Relaxed structures: Fm-3m NbN(100) on C2 Ni5Ge3(100)

9 cells of NbN(100) on 2 of Ni5Ge3(100), with [01-1] along [01-1]; the film is strained by +0.8% and −4.9% in the plane and +1.0% along its normal. The learned potential PET-MAD placed the film on the substrate, for up to three pairs of terminations. DFT then relaxed up to 6 Å on each side of the interface, with the rest of the substrate held and the rest of the film rigid, and the same atoms of each slab alone.

The interface (36 Ge, 54 N, 54 Nb and 60 Ni atoms), relaxed in r2SCAN+rVV10:
204
Lattice="6.2858 6.6585 0 -6.2858 6.6585 0 0 0 40.32" pbc="T T F"
Ge -2.002 2.202 7.173
Ge -5.139 7.619 7.171
Ge 1.147 7.619 7.171
Ge -2.002 8.86 7.173
Ni 2.173 3.138 7.77
Ni -0.968 6.686 7.766
Ni 5.317 6.686 7.766
Ni 2.173 9.797 7.77
Ge 0.259 4.656 8.135
Ge -2.881 5.165 8.108
Ge 3.404 5.165 8.108
Ge 0.259 11.314 8.135
Ni -0.087 2.388 8.539
Ni -0.087 9.046 8.539
Ni -3.229 7.429 8.551
Ni 3.056 7.429 8.551
Ni -2.306 3.115 9.481
Ni -5.455 6.715 9.485
Ni 0.83 6.715 9.485
Ni -2.306 9.773 9.481
Ni 1.947 4.481 9.928
Ni -1.232 5.367 9.927
Ni 5.054 5.367 9.927
Ni 1.947 11.14 9.928
Ge 1.842 2.102 10.138
Ge -1.3 7.739 10.137
Ge 4.986 7.739 10.137
Ge 1.842 8.76 10.138
Ni -0.244 3.201 10.899
Ni -3.401 6.659 10.92
Ni 2.885 6.659 10.92
Ni -0.244 9.86 10.899
Ge -2.353 4.224 11.608
Ge 3.933 4.224 11.608
Ge 0.791 5.597 11.608
Ge 0.791 12.255 11.608
Ni 1.833 3.218 12.264
Ni -1.302 6.639 12.251
Ni 4.983 6.639 12.251
Ni 1.833 9.876 12.264
Ge -0.262 2.035 12.955
Ge -3.405 7.807 12.977
Ge 2.881 7.807 12.977
Ge -0.262 8.693 12.955
Ni -0.389 4.349 13.164
Ni -3.497 5.491 13.166
Ni 2.789 5.491 13.166
Ni -0.389 11.007 13.164
Ni -2.563 3.25 13.886
Ni -5.687 6.579 13.861
Ni 0.599 6.579 13.861
Ni -2.563 9.908 13.886
Ni 1.533 2.162 14.581
Ni -1.575 7.678 14.582
Ni 4.711 7.678 14.582
Ni 1.533 8.821 14.581
Ge 1.439 4.482 14.72
Ge -1.716 5.358 14.819
Ge 1.432 11.134 14.753
Ge 4.576 5.371 14.853
Ni -0.646 3.271 15.422
Ni -3.789 6.488 15.483
Ni 2.479 6.55 15.525
Ni -0.658 10.013 15.58
Ge 0.394 0.786 16.124
Ge 0.373 7.529 16.113
Ge -2.767 8.999 16.113
Ge 3.475 8.833 16.215
Ni 1.444 3.525 16.814
Ni 1.48 10.064 16.834
Ni -1.769 6.642 16.91
Ni 4.53 6.697 16.939
Ge -0.856 4.494 17.435
Ge 2.604 5.433 17.648
Ni -3.995 7.742 17.623
Ni -0.524 2.211 17.661
Ge -3.97 5.381 17.813
Ni -0.497 8.795 17.806
Ge -0.604 11.152 17.763
Ni 0.454 6.26 18.104
Ni -2.795 3.166 18.334
Ni -2.825 9.97 18.255
Ni -6.019 6.592 18.49
Ni 2.533 7.385 19.061
Ge -2.018 7.763 19.115
Ge 1.334 2.545 19.156
Ge 1.314 9.448 19.206
Ni -2.158 5.5 19.267
Ni 4.388 5.619 19.361
Ge 4.756 8.011 19.522
Ni -0.63 3.747 19.676
Ni 2.015 4.849 19.937
Ni -4.069 7.007 20.041
Ni 0.224 7.553 20.081
Ni -1.337 9.767 20.105
Ni 0.503 11.495 20.153
N -1.659 4.741 21.002
Nb 2.538 7.036 21.434
Nb 0.228 0.437 21.628
Nb 2.475 2.688 21.598
Nb 4.52 4.92 21.791
Nb -1.766 6.862 21.769
Nb -3.692 4.876 21.877
N 0.413 7.105 21.938
Nb -1.747 2.745 21.988
Nb 0.263 4.898 21.974
N 2.395 4.907 21.953
N -3.893 7.128 21.96
N -1.763 9.31 21.985
N 2.471 9.274 22.004
Nb 0.417 9.398 21.95
N 0.404 2.579 22.139
N 0.394 11.624 22.086
N 4.49 7.117 22.193
N 2.463 2.759 23.966
Nb -1.738 4.895 23.981
N -1.743 7.127 24.045
N 2.446 7.185 24.029
N 0.345 0.369 24.067
N 4.546 4.897 24.052
N -3.834 4.958 24.086
N 0.325 9.229 24.11
N -1.715 2.661 24.161
N 0.357 4.774 24.168
Nb 0.374 7.004 24.196
Nb -3.849 7.217 24.247
Nb 2.441 9.389 24.204
Nb 0.408 2.563 24.274
Nb 2.432 4.998 24.251
Nb 4.523 7.098 24.301
Nb -1.767 9.376 24.257
Nb 0.377 11.475 24.27
N -1.734 4.729 26.241
Nb -3.824 9.169 26.222
Nb 2.452 6.933 26.258
Nb 0.378 9.491 26.326
Nb -1.709 11.373 26.341
Nb 0.346 0.607 26.364
Nb -1.702 2.502 26.383
Nb -3.822 4.704 26.409
N 2.448 4.7 26.427
Nb 0.333 5.047 26.418
N -3.838 6.923 26.387
Nb -1.698 6.925 26.444
N 0.377 7.306 26.378
N -1.713 9.144 26.44
N 2.457 9.121 26.409
N 0.381 11.758 26.421
N 0.393 2.872 26.459
N 4.551 6.91 26.491
N 0.371 0.465 28.576
N -1.724 2.685 28.576
Nb 0.371 2.685 28.576
N 2.466 2.685 28.576
N -3.819 4.904 28.576
Nb -1.724 4.904 28.576
N 0.371 4.904 28.576
Nb 2.466 4.904 28.576
N 4.562 4.904 28.576
Nb -3.819 7.124 28.576
N -1.724 7.124 28.576
Nb 0.371 7.124 28.576
N 2.466 7.124 28.576
Nb 4.562 7.124 28.576
Nb -1.724 9.343 28.576
N 0.371 9.343 28.576
Nb 2.466 9.343 28.576
Nb 0.371 11.563 28.576
N 0.372 2.691 30.751
N -1.723 4.91 30.751
N 2.467 4.91 30.751
N -3.819 7.13 30.751
N 0.372 7.13 30.751
N 4.562 7.13 30.751
N -1.723 9.349 30.751
N 2.467 9.349 30.751
N 0.372 11.569 30.751
Nb 0.373 0.471 30.972
Nb -1.722 2.691 30.972
Nb 2.468 2.691 30.972
Nb -3.817 4.91 30.972
Nb 0.373 4.91 30.972
Nb 4.564 4.911 30.972
Nb -1.722 7.13 30.972
Nb 2.468 7.13 30.972
Nb 0.373 9.349 30.972
Nb 0.379 2.683 32.899
Nb -1.716 4.902 32.899
Nb 2.475 4.902 32.899
Nb -3.811 7.122 32.899
Nb 0.379 7.122 32.899
Nb 4.57 7.122 32.899
Nb -1.716 9.341 32.899
Nb 2.475 9.341 32.899
Nb 0.379 11.561 32.899
N 0.38 0.466 33.2
N -1.715 2.685 33.2
N 2.475 2.685 33.2
N -3.811 4.905 33.2
N 0.38 4.905 33.2
N 4.57 4.905 33.2
N -1.715 7.124 33.2
N 2.475 7.124 33.2
N 0.38 9.344 33.2

The strained slab of Fm-3m NbN(100) alone (54 N and 54 Nb atoms), relaxed in r2SCAN+rVV10:
108
Lattice="6.2858 6.6585 0 -6.2858 6.6585 0 0 0 25.6" pbc="T T F"
N 0.892 2.465 7.016
N -1.198 4.717 6.999
N 2.982 4.717 6.999
N -3.304 6.936 7
N 0.892 6.905 7.014
N 5.088 6.936 6.999
N -1.198 9.156 6.998
N 2.982 9.156 6.999
N 0.892 11.343 7.015
Nb -1.203 2.508 7.368
Nb -3.298 4.726 7.367
Nb 0.892 4.655 7.373
Nb -5.394 6.873 7.373
Nb -1.203 6.948 7.367
Nb 2.988 6.946 7.367
Nb 0.892 9.093 7.373
Nb -3.298 9.166 7.367
Nb -1.203 11.385 7.367
Nb 0.893 2.686 9.32
Nb -1.194 4.62 9.333
Nb 2.98 4.623 9.334
Nb -3.305 6.843 9.334
Nb 5.092 6.84 9.333
Nb 0.893 7.125 9.319
Nb -1.194 9.059 9.333
Nb 2.98 9.062 9.334
Nb 0.893 11.564 9.319
N -1.195 2.405 9.493
N -3.304 4.628 9.493
N 0.893 4.891 9.489
N -1.195 6.844 9.493
N 2.982 6.847 9.493
N -5.393 7.11 9.489
N -3.304 9.067 9.493
N 0.893 9.329 9.488
N -1.196 11.283 9.493
N 0.893 2.641 11.579
N -1.208 4.599 11.586
N 2.994 4.602 11.588
N -3.291 6.821 11.588
N 5.077 6.818 11.586
N 0.893 7.08 11.578
N -1.208 9.038 11.586
N 2.994 9.04 11.587
N 0.893 11.519 11.578
Nb -1.171 2.351 11.809
Nb -3.327 4.574 11.81
Nb 0.892 4.882 11.778
Nb -1.171 6.791 11.809
Nb 2.959 6.794 11.81
Nb -5.394 7.102 11.778
Nb -3.327 9.014 11.81
Nb 0.892 9.321 11.778
Nb -1.171 11.229 11.809
N -1.201 2.561 13.907
Nb 0.895 2.561 13.907
N -3.296 4.781 13.907
Nb -1.201 4.781 13.907
N 0.895 4.781 13.907
Nb 2.99 4.781 13.907
N -5.391 7 13.907
Nb -3.296 7 13.907
N -1.201 7 13.907
Nb 0.895 7 13.907
N 2.99 7 13.907
Nb 5.085 7 13.907
N -3.296 9.22 13.907
Nb -1.201 9.22 13.907
N 0.895 9.22 13.907
Nb 2.99 9.22 13.907
N -1.201 11.439 13.907
Nb 0.895 11.439 13.907
N 0.896 2.568 16.082
N -1.2 4.787 16.082
N 2.991 4.787 16.082
N -3.295 7.007 16.082
N 0.896 7.007 16.082
N 5.086 7.007 16.082
N -1.2 9.226 16.082
N 2.991 9.226 16.082
N 0.896 11.446 16.082
Nb -1.199 2.568 16.303
Nb -3.294 4.787 16.303
Nb 0.897 4.787 16.303
Nb -5.389 7.007 16.303
Nb -1.199 7.007 16.303
Nb 2.992 7.007 16.303
Nb -3.294 9.226 16.303
Nb 0.897 9.226 16.303
Nb -1.199 11.446 16.303
Nb 0.903 2.559 18.23
Nb -1.192 4.779 18.23
Nb 2.998 4.779 18.23
Nb -3.288 6.998 18.23
Nb 0.903 6.998 18.23
Nb 5.093 6.998 18.23
Nb -1.192 9.218 18.23
Nb 2.998 9.218 18.23
Nb 0.903 11.437 18.23
N -1.192 2.562 18.532
N -3.287 4.781 18.532
N 0.904 4.781 18.532
N -5.382 7.001 18.532
N -1.192 7.001 18.532
N 2.999 7.001 18.532
N -3.287 9.22 18.532
N 0.904 9.22 18.532
N -1.192 11.44 18.532

The interface (36 Ge, 54 N, 54 Nb and 60 Ni atoms), relaxed in r2SCAN+rVV10:
204
Lattice="6.2858 6.6585 0 -6.2858 6.6585 0 0 0 40.32" pbc="T T F"
Ge -1.916 2.211 6.928
Ge -1.916 8.869 6.928
Ni 2.284 3.291 7.521
Ni 2.284 9.95 7.521
Ni -1.08 6.692 7.615
Ni 5.206 6.692 7.615
Ge 0.244 4.653 7.834
Ge 0.244 11.312 7.834
Ge -3.004 5.344 8.014
Ge 3.282 5.344 8.014
Ni 0.07 2.315 8.201
Ni 0.07 8.973 8.201
Ni -3.274 7.625 8.294
Ni 3.012 7.625 8.294
Ni -5.4 6.669 9.094
Ni 0.886 6.669 9.094
Ni -2.236 3.177 9.165
Ni -2.236 9.835 9.165
Ni 1.895 4.422 9.717
Ni -1.138 5.347 9.706
Ni 1.895 11.081 9.717
Ni -1.138 12.006 9.706
Ge -1.278 7.738 9.813
Ge 5.008 7.738 9.813
Ge 1.831 2.082 9.881
Ge 1.831 8.741 9.881
Ni -0.246 3.144 10.615
Ni -3.385 6.62 10.606
Ni 2.901 6.62 10.606
Ni -0.246 9.803 10.615
Ge -2.351 4.212 11.325
Ge 3.935 4.213 11.325
Ge 0.787 5.643 11.319
Ge 0.787 12.301 11.319
Ni 1.839 3.21 11.975
Ni -1.305 6.644 11.954
Ni 4.981 6.644 11.954
Ni 1.839 9.868 11.975
Ge -0.262 2.035 12.668
Ge -3.405 7.807 12.69
Ge 2.881 7.807 12.69
Ge -0.262 8.693 12.668
Ni -0.389 4.349 12.877
Ni -3.497 5.491 12.878
Ni 2.789 5.491 12.878
Ni -0.389 11.007 12.877
Ni -2.563 3.25 13.598
Ni -5.687 6.579 13.573
Ni 0.599 6.579 13.573
Ni -2.563 9.908 13.598
Ni 1.533 2.162 14.293
Ni -1.575 7.678 14.294
Ni 4.711 7.678 14.294
Ni 1.533 8.821 14.293
Ge 1.441 4.478 14.482
Ge -1.702 5.364 14.504
Ge 4.584 5.364 14.504
Ge 1.441 11.136 14.482
Ni 2.479 6.546 15.207
Ni -3.786 6.581 15.198
Ni -0.664 9.92 15.222
Ni -0.687 3.308 15.275
Ge -2.791 8.905 15.817
Ge 3.458 8.876 15.759
Ge 0.375 0.867 15.856
Ge 0.347 7.534 15.896
Ni 1.448 10.075 16.549
Ni 1.483 3.43 16.559
Ni -1.761 6.56 16.665
Ni 4.508 6.579 16.662
Ge -0.606 11.205 17.202
Ge -3.904 5.451 17.328
Ge -0.558 4.532 17.355
Ge 2.413 5.405 17.377
Ni 2.315 7.804 17.481
Ni -0.412 2.155 17.569
Ni -2.598 3.473 17.623
Ni -3.932 7.863 17.554
Ni -0.444 8.862 17.647
Ni -2.585 10.072 17.827
Ni -5.955 6.527 18.075
Ni 0.295 6.53 18.156
Ge 4.259 7.668 18.918
Ge -1.997 7.675 19.023
Ni 0.733 10.942 19.182
Ni 0.876 4.232 19.274
Ni 4.762 5.428 19.252
Ge 1.148 8.509 19.394
Ge 1.018 1.847 19.486
Ni -1.476 5.498 19.502
Ni 2.27 6.341 19.639
Ni -1.239 3.044 19.674
Ge -3.352 4.084 19.701
Ni -4.038 6.423 19.664
Ge 3.063 4.013 19.942
Ni -1.068 9.575 20.089
Nb -0.313 7.297 21.468
Nb -0.349 11.882 21.521
Nb 3.761 7.351 21.589
Nb -0.349 2.939 21.839
Nb 1.679 9.656 21.798
Nb 1.727 5.141 21.946
Nb -2.513 5.215 21.873
Nb -4.603 7.413 21.994
N -0.419 9.604 22.047
N -0.457 0.688 22.149
N -2.366 7.374 22.217
N -2.478 2.883 22.322
N -4.668 5.14 22.324
N -0.391 5.19 22.252
N 3.917 5.319 22.315
N 1.674 7.379 22.286
Nb -2.512 9.526 22.26
N 1.665 2.917 22.355
N 1.723 5.103 24.219
N -4.576 7.297 24.223
N 1.692 9.545 24.184
N -0.411 2.919 24.263
N -2.506 5.222 24.284
N -0.392 7.36 24.328
N 3.773 7.474 24.344
N -0.394 11.785 24.34
Nb -0.408 0.688 24.411
Nb -2.496 2.985 24.426
Nb -0.395 5.14 24.441
Nb 3.833 5.306 24.433
Nb 1.674 7.329 24.427
Nb -2.463 7.46 24.38
N -2.502 9.726 24.402
Nb 1.669 2.854 24.488
Nb -4.619 5.075 24.455
Nb -0.396 9.551 24.458
Nb 1.698 5.333 26.428
Nb -4.592 7.537 26.43
Nb 1.707 9.764 26.417
Nb -0.437 3.156 26.534
N -0.412 0.974 26.64
Nb -2.497 5.028 26.593
N -2.512 7.204 26.618
Nb 3.785 7.249 26.592
Nb -0.428 7.6 26.602
Nb -2.497 9.459 26.6
N -0.401 9.848 26.624
Nb -0.434 12.049 26.58
N -2.51 2.766 26.656
N 1.685 3.095 26.677
N 3.77 4.987 26.651
N -4.6 5.314 26.662
N -0.407 5.402 26.655
N 1.692 7.545 26.654
Nb -0.413 0.731 28.792
Nb -2.508 2.951 28.792
N -0.413 2.951 28.792
Nb 1.682 2.951 28.792
Nb -4.603 5.17 28.792
N -2.508 5.17 28.792
Nb -0.413 5.17 28.792
N 1.682 5.17 28.792
Nb 3.778 5.17 28.792
N -4.603 7.39 28.792
Nb -2.508 7.39 28.792
N -0.413 7.39 28.792
Nb 1.682 7.39 28.792
N 3.778 7.39 28.792
N -2.508 9.609 28.792
Nb -0.413 9.609 28.792
N 1.682 9.609 28.792
N -0.413 11.829 28.792
N -0.412 0.737 30.967
N -2.507 2.957 30.967
N 1.683 2.957 30.967
N -4.603 5.176 30.967
N -0.412 5.176 30.967
N 3.778 5.176 30.967
N -2.507 7.396 30.967
N 1.683 7.396 30.967
N -0.412 9.615 30.967
Nb -0.411 2.957 31.188
Nb -2.506 5.176 31.188
Nb 1.684 5.176 31.188
Nb -4.601 7.396 31.188
Nb -0.411 7.396 31.188
Nb 3.78 7.396 31.188
Nb -2.506 9.615 31.188
Nb 1.684 9.615 31.188
Nb -0.411 11.835 31.188
Nb -0.405 0.729 33.115
Nb -2.5 2.948 33.115
Nb 1.691 2.948 33.115
Nb -4.595 5.168 33.115
Nb -0.405 5.168 33.115
Nb 3.786 5.168 33.115
Nb -2.5 7.387 33.115
Nb 1.691 7.387 33.115
Nb -0.405 9.607 33.115
N -0.404 2.951 33.416
N -2.499 5.171 33.416
N 1.691 5.171 33.416
N -4.594 7.39 33.416
N -0.404 7.39 33.416
N 3.787 7.39 33.416
N -2.499 9.61 33.416
N 1.691 9.61 33.416
N -0.404 11.829 33.416

The interface (36 Ge, 54 N, 54 Nb and 60 Ni atoms), relaxed in r2SCAN+rVV10:
204
Lattice="6.2858 6.6585 0 -6.2858 6.6585 0 0 0 40.32" pbc="T T F"
Ni 2.012 3.34 7.105
Ni -1.129 6.502 7.103
Ni 5.157 6.502 7.103
Ni 2.012 9.999 7.105
Ge -0.064 4.395 7.414
Ge -3.208 5.45 7.411
Ge 3.078 5.45 7.411
Ge -0.064 11.053 7.414
Ni -0.013 2.021 7.561
Ni -3.156 7.819 7.564
Ni 3.129 7.819 7.564
Ni -0.013 8.68 7.561
Ni -2.13 3.347 8.273
Ni -5.278 6.489 8.282
Ni 1.008 6.489 8.282
Ni -2.13 10.006 8.273
Ge 1.741 2.035 9.163
Ge -1.401 7.808 9.162
Ge 4.885 7.808 9.162
Ge 1.741 8.693 9.163
Ni 2.02 4.397 9.259
Ni -1.148 5.443 9.258
Ni 5.138 5.443 9.258
Ni 2.02 11.055 9.259
Ni -0.267 3.157 9.941
Ni -0.267 9.815 9.941
Ni -3.42 6.698 9.954
Ni 2.866 6.698 9.954
Ge -2.367 4.109 10.674
Ge 0.771 5.706 10.668
Ge -2.367 10.768 10.674
Ge 0.771 12.364 10.668
Ni -1.333 6.708 11.344
Ni 4.953 6.708 11.344
Ni 1.806 3.142 11.351
Ni 1.806 9.801 11.351
Ge -0.262 2.035 12.019
Ge -3.405 7.807 12.041
Ge 2.881 7.807 12.041
Ge -0.262 8.693 12.019
Ni -0.389 4.349 12.228
Ni -3.497 5.491 12.229
Ni 2.789 5.491 12.229
Ni -0.389 11.007 12.228
Ni -2.563 3.25 12.949
Ni -5.687 6.579 12.924
Ni 0.599 6.579 12.924
Ni -2.563 9.908 12.949
Ni 1.533 2.162 13.644
Ni -1.575 7.678 13.646
Ni 4.711 7.678 13.646
Ni 1.533 8.821 13.644
Ge 1.441 4.478 13.833
Ge 1.441 11.136 13.833
Ge -1.702 5.364 13.855
Ge 4.584 5.364 13.855
Ni -0.673 9.924 14.547
Ni -0.696 3.25 14.584
Ni -3.845 6.571 14.61
Ni 2.478 6.559 14.557
Ge 0.383 7.557 15.226
Ge 3.489 8.9 15.209
Ge 0.372 0.996 15.278
Ge -2.768 8.864 15.253
Ni 1.446 3.279 15.846
Ni -1.741 6.543 15.922
Ni 4.583 6.669 15.877
Ni 1.432 9.971 15.898
Ge -0.67 4.404 16.608
Ge 2.427 5.388 16.622
Ge -0.706 11.087 16.592
Ge -3.808 5.409 16.703
Ni 2.377 7.76 16.93
Ni -0.725 8.707 16.914
Ni -3.897 7.801 17.07
Ni -0.49 2.111 17.23
Ni -2.717 3.36 17.327
Ni -5.907 6.405 17.314
Ni 0.328 6.412 17.342
Ni -2.787 10.037 17.321
Ni 4.295 5.739 18.091
Ni 1.171 3.994 18.185
Ni 1.147 10.756 18.236
Ni -1.885 5.601 18.277
Ge 4.063 7.971 18.64
Ge 0.898 8.469 18.708
Ge -2.17 7.874 18.762
Ge 1.074 1.82 19.016
Ni 2.117 6.541 19.191
Ni -0.999 9.878 19.168
Ni -4.048 6.413 19.284
Ge 3.136 4.284 19.498
Ge -0.154 12.36 19.482
Ge -3.238 4.139 19.559
Ge 0.067 5.48 19.551
Ni -1.064 3.157 19.697
Nb -0.972 9.255 21.42
Nb 1.204 11.416 21.481
N -0.891 2.553 21.626
N 3.261 7.04 21.765
N -0.926 7.143 21.84
Nb 1.155 6.9 21.928
Nb -3 6.962 21.948
Nb 3.332 9.182 21.883
Nb 1.131 2.401 22.02
Nb -0.884 4.889 22
Nb 5.357 6.929 22.039
N 1.073 9.24 22.045
N 1.207 4.653 22.069
Nb 3.247 4.897 22.078
N -5.113 6.857 22.052
N -2.94 9.18 22.134
N -0.878 11.301 22.135
N -3.032 4.735 22.161
Nb -0.895 2.444 23.955
Nb -0.901 6.88 24.022
Nb 3.255 6.931 24.037
N 1.189 11.51 24.026
Nb -5.087 7.099 24.132
N 3.256 9.116 24.094
N 1.194 2.663 24.22
N -0.931 4.645 24.194
N 3.288 4.648 24.232
Nb 1.178 4.9 24.222
N -2.998 6.831 24.173
N 5.381 6.912 24.234
N 1.176 7.112 24.181
Nb -3.059 4.646 24.311
Nb -3.001 9.033 24.277
N -0.925 9.129 24.259
Nb 1.137 9.32 24.262
Nb -0.867 11.366 24.266
N -0.922 2.38 26.24
Nb 1.155 11.269 26.241
N -0.932 6.801 26.31
N 3.257 7.133 26.309
Nb -0.965 4.581 26.441
N 1.16 4.59 26.423
Nb 3.25 4.928 26.388
N -5.126 6.804 26.379
Nb -3.025 7.133 26.41
Nb 3.3 9.331 26.43
Nb 1.154 2.365 26.462
N -3.057 4.921 26.501
Nb 1.188 6.822 26.453
Nb 5.331 6.815 26.486
Nb -0.963 8.985 26.497
N 1.171 9.058 26.46
N -3.04 9.379 26.452
N -0.942 11.244 26.485
Nb -0.941 2.588 28.61
N 1.155 2.588 28.61
Nb -3.036 4.808 28.61
N -0.941 4.808 28.61
Nb 1.155 4.808 28.61
N 3.25 4.808 28.61
Nb -5.131 7.027 28.61
N -3.036 7.027 28.61
Nb -0.941 7.027 28.61
N 1.155 7.027 28.61
Nb 3.25 7.027 28.61
N 5.345 7.027 28.61
Nb -3.036 9.247 28.61
N -0.941 9.247 28.61
Nb 1.155 9.247 28.61
N 3.25 9.247 28.61
Nb -0.941 11.466 28.61
N 1.155 11.466 28.61
N -0.94 2.594 30.785
N -3.035 4.814 30.785
N 1.155 4.814 30.785
N -5.13 7.033 30.785
N -0.94 7.033 30.785
N 3.251 7.033 30.785
N -3.035 9.253 30.785
N 1.155 9.253 30.785
N -0.94 11.472 30.785
Nb 1.157 2.594 31.006
Nb -0.939 4.814 31.006
Nb 3.252 4.814 31.006
Nb -3.034 7.033 31.006
Nb 1.157 7.033 31.006
Nb 5.347 7.033 31.006
Nb -0.939 9.253 31.006
Nb 3.252 9.253 31.006
Nb 1.157 11.472 31.006
Nb -0.932 2.586 32.933
Nb -3.028 4.805 32.933
Nb 1.163 4.805 32.933
Nb -5.123 7.025 32.933
Nb -0.932 7.025 32.933
Nb 3.258 7.025 32.933
Nb -3.028 9.244 32.933
Nb 1.163 9.244 32.933
Nb -0.932 11.464 32.933
N 1.164 2.589 33.235
N -0.932 4.808 33.235
N 3.259 4.808 33.235
N -3.027 7.028 33.235
N 1.164 7.028 33.235
N 5.354 7.028 33.235
N -0.932 9.247 33.235
N 3.259 9.247 33.235
N 1.164 11.467 33.235
